Relaxed structures: Pna21 MgGeN2(010) on P63/mmc InGaO3(0001)

2 cells of MgGeN2(010) on 6 of InGaO3(0001), with [100] along [01-10]; the film is strained by +4.8% and −3.5% in the plane and −0.5% along its normal. The learned potential PET-MAD placed the film on the substrate, for up to three pairs of terminations. DFT then relaxed up to 6 Å on each side of the interface, with the rest of the substrate held and the rest of the film rigid, and the same atoms of each slab alone.

The interface (18 Ga, 24 Ge, 18 In, 24 Mg, 48 N and 54 O atoms), relaxed in r2SCAN+rVV10:
186
Lattice="-4.9823 -2.8765 0 4.9823 -8.6296 0 0 0 51.2" pbc="T T F"
O 1.264 -8.862 6.56
O -0.396 -5.986 6.56
O -2.057 -3.109 6.56
Ga 0.373 -7.459 7.26
Ga -1.288 -4.582 7.26
Ga -2.949 -1.706 7.26
O 0.043 -7.645 9.042
O -1.617 -4.769 9.042
O -3.278 -1.892 9.042
O 3.28 -7.694 9.124
O 1.619 -4.818 9.124
O -0.042 -1.941 9.124
In 3.279 -5.777 10.08
In 1.618 -2.9 10.08
In -0.042 -0.024 10.08
In 1.691 -8.611 10.236
In 0.03 -5.734 10.236
In -1.631 -2.858 10.236
O 0.01 -9.581 11.167
O 3.31 -9.593 11.243
O -1.651 -6.705 11.167
O 1.65 -6.716 11.243
O -3.312 -3.828 11.167
O -0.011 -3.84 11.243
Ga 0 -9.588 13.161
O 1.661 -8.629 13.161
Ga -1.661 -6.712 13.161
Ga 1.661 -6.712 13.161
O 0 -5.753 13.161
O 3.321 -5.753 13.161
Ga -3.322 -3.835 13.161
Ga 0 -3.835 13.161
O -1.661 -2.876 13.161
O 1.661 -2.876 13.161
Ga -1.661 -0.959 13.161
O 0 0 13.161
O 0 -9.588 15.116
O -1.661 -6.712 15.116
O 1.661 -6.712 15.116
O -3.322 -3.835 15.116
O 0 -3.835 15.116
O -1.661 -0.959 15.116
In 1.661 -8.629 16.167
In 0 -5.753 16.167
In 3.321 -5.753 16.167
In -1.661 -2.876 16.167
In 1.661 -2.876 16.167
In 0 0 16.167
O 0 -7.671 17.219
O 3.322 -7.671 17.219
O -1.661 -4.794 17.219
O 1.661 -4.794 17.219
O -3.321 -1.918 17.219
O 0 -1.918 17.219
O 1.661 -8.629 19.174
Ga 0 -7.671 19.174
Ga 3.322 -7.671 19.174
O 0 -5.753 19.174
O 3.321 -5.753 19.174
Ga -1.661 -4.794 19.174
Ga 1.661 -4.794 19.174
O -1.661 -2.876 19.174
O 1.661 -2.876 19.174
Ga -3.321 -1.918 19.174
Ga 0 -1.918 19.174
O 0 0 19.174
O 1.549 -10.574 21.128
O 0.019 -7.672 21.145
O 3.375 -7.626 21.085
O -1.685 -4.824 21.139
O 1.698 -4.833 21.13
O 0.01 -1.881 21.124
In 1.699 -8.648 21.992
In -1.65 -8.64 22.12
In 0.037 -5.712 22.218
In 1.651 -2.87 22.203
In -1.608 -2.849 22.206
In 4.904 -8.649 22.291
O 3.152 -9.548 23.154
O -1.557 -6.774 23.217
O 0.048 -3.84 23.168
O -3.294 -3.732 23.19
O 1.723 -6.935 23.291
O -0.46 -9.748 23.654
Ga 2.99 -7.221 24.714
Ga -3.382 -3.71 25.034
Ga -1.499 -6.769 25.075
O -0.168 -1.13 25.116
O 2.499 -5.488 25.381
O -2.355 -5.205 25.366
N -0.061 -6.961 26.32
N 2.87 -8.2 26.427
N -2.709 -2.481 26.375
Ge -1.277 -1.294 26.434
Mg 0.852 -8.854 26.451
Ge 1.125 -5.552 26.615
N 0.346 -3.957 26.749
Mg -1.586 -4.292 26.83
N -0.297 -1.397 28.012
Ge 3.175 -7.285 28.112
Mg -1.315 -7.135 28.112
N 2.198 -5.746 28.103
Mg -3.86 -2.769 28.122
N 0.011 -9.641 28.214
Ge 0.728 -2.955 28.194
N -2.437 -5.361 28.373
N 2.529 -8.267 29.589
Ge 0.691 -8.727 29.747
N 0.013 -3.862 29.728
Mg 1.139 -5.631 29.842
Ge -1.795 -4.405 29.838
Mg -1.318 -1.38 29.801
N -0.275 -7.158 29.906
N -2.793 -2.849 29.905
N 0.339 -9.673 31.293
Mg 3.297 -7.301 31.416
Ge -1.283 -6.991 31.449
N -2.158 -5.369 31.356
Mg 0.806 -2.986 31.416
Ge -3.775 -2.676 31.449
N 2.347 -5.439 31.553
N -0.144 -1.124 31.553
N -0.144 -6.877 32.955
N -2.635 -2.562 32.955
Mg 0.807 -8.739 33.091
Ge 1.208 -5.552 33.059
Mg -1.684 -4.424 33.091
Ge -1.283 -1.237 33.059
N 2.823 -8.244 33.189
N 0.332 -3.929 33.189
N 2.199 -5.731 34.604
N -0.292 -1.417 34.604
Ge 3.183 -7.293 34.73
Mg -1.337 -7.104 34.688
Ge 0.691 -2.978 34.73
Mg -3.828 -2.79 34.688
N 0.032 -9.662 34.825
N -2.46 -5.347 34.825
N 2.522 -8.222 36.241
N 0.031 -3.908 36.241
Ge 0.691 -8.731 36.335
Ge -1.8 -4.416 36.335
Mg 1.153 -5.666 36.377
Mg -1.338 -1.351 36.377
N -0.293 -7.171 36.461
N -2.784 -2.856 36.461
N 0.332 -9.682 37.876
N -2.159 -5.367 37.876
Mg 3.297 -7.301 37.973
Ge -1.283 -6.991 38.006
Mg 0.806 -2.986 37.973
Ge -3.775 -2.676 38.006
N 2.347 -5.439 38.11
N -0.144 -1.124 38.11
N -0.144 -6.877 39.512
N -2.635 -2.562 39.512
Mg 0.807 -8.739 39.649
Ge 1.208 -5.552 39.617
Mg -1.684 -4.424 39.649
Ge -1.283 -1.237 39.617
N 2.823 -8.244 39.747
N 0.332 -3.929 39.747
Mg -1.334 -7.111 41.197
N 2.194 -5.725 41.163
Mg -3.826 -2.796 41.197
N -0.297 -1.41 41.163
Ge 3.168 -7.291 41.286
Ge 0.677 -2.976 41.286
N 0.019 -9.663 41.376
N -2.472 -5.348 41.376
N 2.502 -8.213 42.8
N 0.011 -3.898 42.8
Ge 0.696 -8.745 42.892
Ge -1.795 -4.43 42.892
N -0.265 -7.171 43.002
Mg 1.119 -5.669 42.971
N -2.756 -2.856 43.002
Mg -1.372 -1.355 42.971
Ge -1.598 -7.079 44.221
Ge -4.089 -2.764 44.221
N 0.314 -9.717 44.404
N -2.178 -5.402 44.404
Mg 3.272 -7.242 44.518
Mg 0.781 -2.927 44.518
N 2.286 -5.482 44.657
N -0.205 -1.168 44.657

The strained slab of Pna21 MgGeN2(010) alone (24 Ge, 24 Mg and 48 N atoms), relaxed in r2SCAN+rVV10:
96
Lattice="-4.9823 -2.8765 0 4.9823 -8.6296 0 0 0 32" pbc="T T F"
N -0.229 -6.938 6.869
N -2.72 -2.623 6.869
Mg 0.757 -8.704 7.001
Mg -1.734 -4.389 7.001
N 2.773 -8.294 7.138
N 0.282 -3.979 7.138
Ge 0.872 -5.656 7.3
Ge -1.619 -1.341 7.3
N 2.204 -5.741 8.53
N -0.287 -1.426 8.53
Ge 3.166 -7.317 8.639
Mg -1.39 -7.118 8.553
Ge 0.675 -3.002 8.639
Mg -3.881 -2.803 8.554
N -0.006 -9.667 8.728
N -2.497 -5.353 8.728
Ge 0.659 -8.739 10.238
N 2.49 -8.234 10.161
Ge -1.832 -4.425 10.238
N -0.001 -3.919 10.161
Mg 1.131 -5.682 10.327
Mg -1.36 -1.368 10.327
N -0.322 -7.174 10.368
N -2.813 -2.859 10.368
N 0.309 -9.691 11.782
N -2.182 -5.376 11.782
Mg 3.274 -7.313 11.884
Ge -1.307 -7.003 11.917
Mg 0.783 -2.998 11.884
Ge -3.798 -2.688 11.917
N 2.324 -5.451 12.021
N -0.168 -1.136 12.021
N -0.167 -6.889 13.423
N -2.658 -2.574 13.423
Ge 1.185 -5.564 13.527
Ge -1.306 -1.249 13.527
Mg 0.784 -8.751 13.559
Mg -1.708 -4.436 13.559
N 2.8 -8.256 13.658
N 0.309 -3.941 13.658
N 2.176 -5.743 15.072
N -0.315 -1.429 15.072
Ge 3.159 -7.305 15.198
Mg -1.36 -7.116 15.156
Ge 0.668 -2.99 15.198
Mg -3.852 -2.802 15.156
N 0.009 -9.674 15.293
N -2.483 -5.359 15.293
N 2.499 -8.234 16.709
N 0.008 -3.92 16.709
Ge 0.668 -8.743 16.803
Mg 1.13 -5.678 16.845
Ge -1.823 -4.428 16.803
Mg -1.361 -1.363 16.845
N -0.316 -7.183 16.93
N -2.807 -2.868 16.93
N 0.309 -9.694 18.344
N -2.182 -5.379 18.344
Mg 3.274 -7.313 18.441
Mg 0.783 -2.998 18.441
Ge -1.307 -7.003 18.474
Ge -3.798 -2.688 18.474
N 2.324 -5.451 18.578
N -0.168 -1.136 18.578
N -0.167 -6.889 19.98
N -2.658 -2.574 19.98
Mg 0.784 -8.751 20.117
Ge 1.185 -5.564 20.085
Mg -1.708 -4.436 20.117
Ge -1.306 -1.249 20.085
N 2.8 -8.256 20.215
N 0.309 -3.941 20.215
N 2.171 -5.737 21.632
N -0.32 -1.422 21.632
Mg -1.358 -7.123 21.665
Mg -3.849 -2.808 21.665
N -0.004 -9.675 21.844
Ge 3.145 -7.303 21.755
N -2.495 -5.36 21.844
Ge 0.654 -2.988 21.755
N 2.479 -8.225 23.268
N -0.012 -3.91 23.268
Ge 0.673 -8.757 23.36
Mg 1.096 -5.681 23.439
Ge -1.818 -4.442 23.36
Mg -1.395 -1.367 23.439
N -0.288 -7.183 23.471
N -2.78 -2.868 23.471
Ge -1.621 -7.091 24.689
Ge -4.112 -2.776 24.689
N 0.29 -9.729 24.872
N -2.201 -5.414 24.872
Mg 3.249 -7.254 24.986
Mg 0.758 -2.939 24.986
N 2.263 -5.494 25.125
N -0.228 -1.18 25.125

The interface (18 Ga, 24 Ge, 18 In, 24 Mg, 48 N and 54 O atoms), relaxed in r2SCAN+rVV10:
186
Lattice="-4.9823 -2.8765 0 4.9823 -8.6296 0 0 0 51.84" pbc="T T F"
O 1.264 -8.862 6.813
O -0.396 -5.986 6.813
O -2.057 -3.109 6.813
Ga 0.373 -7.459 7.514
Ga -1.288 -4.582 7.514
Ga -2.949 -1.706 7.514
O 0.043 -7.645 9.295
O -1.617 -4.769 9.295
O -3.278 -1.892 9.295
O 3.28 -7.694 9.378
O 1.619 -4.818 9.378
O -0.042 -1.941 9.378
In 3.279 -5.777 10.333
In 1.618 -2.9 10.333
In -0.042 -0.024 10.333
In 1.691 -8.611 10.49
In 0.03 -5.734 10.49
In -1.631 -2.858 10.49
O 0.01 -9.581 11.42
O -1.651 -6.705 11.42
O -3.312 -3.828 11.42
O 3.31 -9.593 11.497
O 1.65 -6.716 11.497
O -0.011 -3.84 11.497
Ga 0 -9.588 13.414
O 1.661 -8.629 13.414
Ga -1.661 -6.712 13.414
Ga 1.661 -6.712 13.414
O 0 -5.753 13.414
O 3.321 -5.753 13.414
Ga -3.322 -3.835 13.414
Ga 0 -3.835 13.414
O -1.661 -2.876 13.414
O 1.661 -2.876 13.414
Ga -1.661 -0.959 13.414
O 0 0 13.414
O 0 -9.588 15.37
O -1.661 -6.712 15.37
O 1.661 -6.712 15.37
O -3.322 -3.835 15.37
O 0 -3.835 15.37
O -1.661 -0.959 15.37
In 1.661 -8.629 16.421
In 0 -5.753 16.421
In 3.321 -5.753 16.421
In -1.661 -2.876 16.421
In 1.661 -2.876 16.421
In 0 0 16.421
O 0 -7.671 17.473
O 3.322 -7.671 17.473
O -1.661 -4.794 17.473
O 1.661 -4.794 17.473
O -3.321 -1.918 17.473
O 0 -1.918 17.473
O 1.661 -8.629 19.428
Ga 0 -7.671 19.428
Ga 3.322 -7.671 19.428
O 0 -5.753 19.428
O 3.321 -5.753 19.428
Ga -1.661 -4.794 19.428
Ga 1.661 -4.794 19.428
O -1.661 -2.876 19.428
O 1.661 -2.876 19.428
Ga -3.321 -1.918 19.428
Ga 0 -1.918 19.428
O 0 0 19.428
O -0.044 -1.913 21.333
O 1.714 -10.509 21.412
O -0.048 -7.68 21.403
O 3.362 -7.682 21.389
O -1.721 -4.814 21.379
O 1.692 -4.794 21.363
In -4.971 -2.885 22.334
In 1.693 -8.579 22.413
In 0.04 -5.748 22.448
In 1.561 -2.879 22.382
In 3.303 -5.736 22.492
In -1.687 -2.951 22.491
O 1.713 -6.74 23.446
O -0.047 -3.886 23.448
O 0.109 -9.574 23.48
O -1.732 -6.591 23.506
O -3.521 -3.841 23.581
O -1.381 -1.195 23.675
Ga 0.038 -1.424 25.015
Ga -1.915 -6.088 25.245
Ga 0.219 -9.555 25.328
O 1.328 -2.732 25.574
O 4.552 -8.359 25.711
O -0.594 -7.914 25.654
N 1.509 -9.561 26.726
N -1 -5.444 26.713
Mg 2.928 -8.085 26.751
Mg 0.362 -3.94 26.757
Ge 0.01 -6.944 27.049
N -0.795 -2.198 26.971
N 1.768 -6.456 27.054
Ge -2.575 -2.408 27.103
N -3.263 -3.575 28.305
Mg -2.123 -5.343 28.427
Ge -0.124 -1.165 28.439
N -0.76 -7.866 28.499
Ge 2.4 -5.513 28.501
Mg 0.355 -9.586 28.555
N 3.916 -8.234 28.616
N 1.409 -3.945 28.59
N -0.434 -2.122 29.982
N 2.029 -6.462 30.056
Ge 0.427 -3.761 30.126
Mg -2.438 -2.669 30.147
Ge 2.904 -8.085 30.159
Mg 0.008 -6.909 30.162
N -0.971 -5.053 30.233
N 1.579 -9.446 30.264
N 1.545 -3.652 31.649
N 4.049 -7.978 31.662
Ge 0.416 -9.523 31.762
Mg 2.506 -5.519 31.794
Ge -2.075 -5.208 31.762
Mg 0.015 -1.204 31.794
N -0.46 -7.9 31.892
N -2.951 -3.585 31.892
N 1.408 -9.702 33.306
N -1.084 -5.388 33.306
Mg 2.853 -8.199 33.391
Ge -0.1 -6.949 33.432
Mg 0.362 -3.884 33.391
Ge -2.592 -2.634 33.432
N 1.731 -6.441 33.527
N -0.76 -2.127 33.527
N -0.761 -7.878 34.943
N -3.252 -3.564 34.943
Ge 2.391 -5.511 35.037
Ge -0.101 -1.196 35.037
Mg 0.362 -9.637 35.079
Mg -2.13 -5.322 35.079
N 3.898 -8.265 35.164
N 1.407 -3.95 35.164
N 2.031 -6.461 36.578
N -0.46 -2.147 36.578
Ge 2.907 -8.085 36.708
Mg 0.014 -6.957 36.675
Ge 0.416 -3.77 36.708
Mg -2.477 -2.642 36.675
N 1.555 -9.41 36.812
N -0.936 -5.095 36.812
N 4.047 -7.971 38.214
N 1.555 -3.656 38.214
Ge 0.416 -9.523 38.319
Ge -2.075 -5.208 38.319
N -0.46 -7.9 38.449
Mg 2.506 -5.519 38.351
N -2.951 -3.585 38.449
Mg 0.015 -1.204 38.351
N 1.408 -9.702 39.863
Mg 2.853 -8.199 39.948
N -1.084 -5.388 39.863
Mg 0.362 -3.884 39.948
Ge -0.1 -6.949 39.989
Ge -2.592 -2.634 39.989
N 1.731 -6.441 40.084
N -0.76 -2.127 40.084
N -0.768 -7.87 41.5
N -3.259 -3.555 41.5
Mg 0.348 -9.647 41.595
Ge 2.384 -5.51 41.592
Mg -2.143 -5.332 41.595
Ge -0.107 -1.195 41.592
N 3.886 -8.267 41.72
N 1.395 -3.952 41.72
N 2.034 -6.458 43.144
N -0.457 -2.144 43.144
Ge 2.889 -8.086 43.267
Mg 0.02 -6.939 43.276
Ge 0.398 -3.772 43.267
Mg -2.471 -2.624 43.276
N 1.56 -9.433 43.364
N -0.931 -5.118 43.364
Ge 0.178 -9.445 44.591
Ge -2.313 -5.13 44.591
N 4.045 -8.005 44.73
N 1.554 -3.69 44.73
Mg 2.566 -5.421 44.867
Mg 0.075 -1.106 44.867
N -0.459 -7.889 45.02
N -2.95 -3.575 45.02

The strained slab of Pna21 MgGeN2(010) alone (24 Ge, 24 Mg and 48 N atoms), relaxed in r2SCAN+rVV10:
96
Lattice="-4.9823 -2.8765 0 4.9823 -8.6296 0 0 0 32" pbc="T T F"
N 1.383 -9.688 6.847
N -1.108 -5.373 6.847
Mg 2.719 -8.199 6.996
Mg 0.228 -3.885 6.996
N 1.72 -6.461 7.149
N -0.772 -2.147 7.149
Ge -0.085 -6.71 7.271
Ge -2.576 -2.395 7.271
N -0.786 -7.899 8.511
N -3.278 -3.584 8.511
Mg 0.323 -9.627 8.587
Ge 2.367 -5.496 8.601
Mg -2.169 -5.312 8.587
Ge -0.124 -1.181 8.601
N 3.877 -8.25 8.722
N 1.386 -3.935 8.723
N 2.017 -6.449 10.153
N -0.474 -2.134 10.153
Ge 2.879 -8.083 10.273
Mg 0.001 -6.954 10.272
Ge 0.388 -3.769 10.273
Mg -2.49 -2.639 10.272
N 1.52 -9.412 10.376
N -0.971 -5.098 10.376
N 4.018 -7.977 11.78
N 1.527 -3.663 11.78
Ge 0.391 -9.526 11.887
Mg 2.481 -5.522 11.919
Ge -2.1 -5.212 11.887
Mg -0.01 -1.207 11.919
N -0.485 -7.903 12.017
N -2.976 -3.588 12.017
N 1.382 -9.706 13.431
N -1.109 -5.391 13.431
Mg 2.828 -8.202 13.516
Mg 0.337 -3.887 13.516
Ge -0.126 -6.952 13.557
Ge -2.617 -2.637 13.557
N 1.706 -6.445 13.652
N -0.786 -2.13 13.652
N -0.786 -7.882 15.069
N -3.277 -3.567 15.069
Mg 0.336 -9.64 15.204
Ge 2.365 -5.514 15.162
Mg -2.155 -5.325 15.204
Ge -0.126 -1.199 15.162
N 3.872 -8.268 15.289
N 1.381 -3.954 15.289
N 2.006 -6.465 16.703
N -0.485 -2.15 16.703
Ge 2.882 -8.088 16.834
Mg -0.011 -6.96 16.8
Ge 0.39 -3.773 16.834
Mg -2.502 -2.645 16.8
N 1.529 -9.413 16.938
N -0.962 -5.098 16.938
N 4.021 -7.974 18.34
N 1.53 -3.66 18.34
Ge 0.391 -9.526 18.444
Ge -2.1 -5.212 18.444
Mg 2.481 -5.522 18.476
Mg -0.01 -1.207 18.476
N -0.485 -7.903 18.574
N -2.976 -3.588 18.574
N 1.382 -9.706 19.989
N -1.109 -5.391 19.989
Mg 2.828 -8.202 20.073
Ge -0.126 -6.952 20.114
Mg 0.337 -3.887 20.073
Ge -2.617 -2.637 20.114
N 1.706 -6.445 20.21
N -0.786 -2.13 20.21
N -0.793 -7.873 21.625
N -3.285 -3.558 21.625
Mg 0.322 -9.65 21.721
Ge 2.359 -5.513 21.717
Mg -2.169 -5.335 21.721
Ge -0.132 -1.199 21.717
N 3.861 -8.27 21.845
N 1.37 -3.955 21.845
N 2.009 -6.462 23.269
N -0.482 -2.147 23.269
Ge 2.864 -8.089 23.392
Mg -0.006 -6.942 23.401
Ge 0.373 -3.775 23.392
Mg -2.497 -2.628 23.401
N 1.535 -9.436 23.49
N -0.957 -5.121 23.49
Ge 0.153 -9.448 24.716
Ge -2.338 -5.134 24.716
N 4.019 -8.008 24.855
N 1.528 -3.693 24.855
Mg 2.541 -5.424 24.992
Mg 0.05 -1.109 24.992
N -0.485 -7.893 25.146
N -2.976 -3.578 25.146
